Relaxed crystal structures

Sc3Ge (Pm-3m), relaxed in r2SCAN:
{"group": "Pm-3m", "cell": {"a": 4.364}, "sites": [["Sc", "3c", 0, 0.5, 0.5], ["Ge", "1a", 0, 0, 0]]}
